Relaxed surfaces of YCa7Pd8 (Pmm2)

Miller indices refer to the conventional cell with roughly a = 3.9 Å, b = 4.4 Å, c = 21.5 Å. A slab's termination, or an adsorbate's site, needn't be the most stable one. Unless it was free, the lattice is the bulk crystal's, which may come from another functional.

A (001) slab (7 Ca, 8 Pd and 1 Y atoms), relaxed in r2SCAN with the first 8 atoms held:
16
Lattice="3.8934 0 0 0 4.4019 0 0 0 34.4311" pbc="T T F"
Ca 1.947 2.201 13.058
Pd 0 0 13.597
Pd 0 2.201 15.338
Ca 1.947 0 16.035
Ca 0 2.201 18.408
Pd 1.947 0 19.067
Pd 1.947 2.201 20.745
Ca 0 0 21.413
Ca 0 2.201 7.69
Pd 1.947 0 8.442
Pd 1.947 2.201 10.073
Y 0 0 10.691
Ca 1.947 2.201 23.792
Pd 0 0 24.465
Pd 0 2.201 26.089
Ca 1.947 0 26.778

A (001) slab (7 Ca, 8 Pd and 1 Y atoms), relaxed in r2SCAN with the first 8 atoms held:
16
Lattice="3.8934 0 0 0 4.4019 0 0 0 34.4425" pbc="T T F"
Ca 0 2.201 13.03
Pd 1.947 0 13.805
Pd 1.947 2.201 15.456
Y 0 0 16.073
Ca 1.947 2.201 18.437
Pd 0 0 18.977
Pd 0 2.201 20.718
Ca 1.947 0 21.415
Ca 1.947 2.201 7.675
Pd 0 0 8.364
Pd 0 2.201 10.014
Ca 1.947 0 10.644
Ca 0 2.201 23.793
Pd 1.947 0 24.455
Pd 1.947 2.201 26.092
Ca 0 0 26.782
